Relaxed crystal structures

Cu2ZnSnTe2Se2 (P1), relaxed in r2SCAN+rVV10:
{"group": "P1", "cell": {"a": 5.877, "b": 5.879, "c": 7.179, "alpha": 65.9, "beta": 66.11, "gamma": 89.98}, "sites": [["Cu", "1a", 0, 0.978, 0], ["Cu", "1a", 0.724, 0.2512, 0.5], ["Zn", "1a", 0.2753, 0.7526, 0.5005], ["Sn", "1a", 0.5013, 0.5223, 0.0004], ["Te", "1a", 0.098, 0.1094, 0.263], ["Te", "1a", 0.8922, 0.3618, 0.7358], ["Se", "1a", 0.6396, 0.6322, 0.26], ["Se", "1a", 0.3689, 0.899, 0.7419]]}
